Relaxed structures: P-3m1 Ge2Sb2Te5(0001) on F-43m SiC(110)

4 cells of Ge2Sb2Te5(0001) on 5 of SiC(110), with [11-20] along [001]; the film is strained by +4.6% and +2.5% in the plane and −3.4% along its normal. The learned potential PET-MAD placed the film on the substrate, for up to three pairs of terminations. DFT then relaxed up to 6 Å on each side of the interface, with the rest of the substrate held and the rest of the film rigid, and the same atoms of each slab alone.

The strained slab of P-3m1 Ge2Sb2Te5(0001) alone (16 Ge, 16 Sb and 40 Te atoms), relaxed in r2SCAN+rVV10:
72
Lattice="0 4.3503 0 -15.3808 0 0 0 0 44.8" pbc="T T F"
Te -11.389 1.212 7.085
Te -3.698 1.212 7.085
Te -15.234 3.388 7.085
Te -7.543 3.388 7.085
Sb -14.103 1.234 8.729
Sb -6.412 1.234 8.729
Sb -10.258 3.409 8.729
Sb -2.567 3.409 8.729
Te -8.778 1.215 10.684
Te -1.087 1.215 10.684
Te -12.623 3.39 10.684
Te -4.933 3.39 10.684
Ge -11.591 1.252 12.34
Ge -3.901 1.252 12.34
Ge -7.746 3.427 12.34
Ge -0.056 3.427 12.34
Te -13.882 1.21 14.031
Te -6.192 1.21 14.031
Te -10.037 3.385 14.031
Te -2.347 3.385 14.031
Ge -9.024 1.259 15.723
Ge -1.334 1.259 15.723
Ge -12.87 3.434 15.723
Ge -5.179 3.434 15.723
Te -11.353 1.216 17.359
Te -3.663 1.216 17.359
Te -15.199 3.391 17.359
Te -7.508 3.391 17.359
Sb -14.064 1.25 19.31
Sb -6.374 1.25 19.31
Sb -10.219 3.425 19.31
Sb -2.529 3.425 19.31
Te -8.795 1.21 20.935
Te -1.105 1.21 20.935
Te -12.641 3.385 20.935
Te -4.95 3.385 20.935
Te -11.391 1.205 23.864
Te -3.7 1.205 23.864
Te -15.236 3.381 23.864
Te -7.546 3.381 23.864
Sb -14.101 1.233 25.503
Sb -6.411 1.233 25.503
Sb -10.256 3.409 25.503
Sb -2.565 3.409 25.503
Te -8.784 1.206 27.46
Te -1.094 1.206 27.46
Te -12.629 3.381 27.46
Te -4.939 3.381 27.46
Ge -11.591 1.252 29.086
Ge -3.901 1.252 29.086
Ge -7.746 3.427 29.086
Ge -0.056 3.427 29.086
Te -13.882 1.21 30.777
Te -6.192 1.21 30.777
Te -10.037 3.385 30.777
Te -2.347 3.385 30.777
Ge -9.024 1.259 32.469
Ge -1.334 1.259 32.469
Ge -12.87 3.434 32.469
Ge -5.179 3.434 32.469
Te -11.288 1.209 34.136
Te -3.598 1.209 34.136
Te -15.134 3.384 34.136
Te -7.443 3.384 34.136
Sb -13.971 1.242 36.076
Sb -6.28 1.242 36.076
Sb -10.125 3.417 36.076
Sb -2.435 3.417 36.076
Te -8.684 1.21 37.715
Te -0.994 1.21 37.715
Te -12.529 3.385 37.715
Te -4.839 3.385 37.715
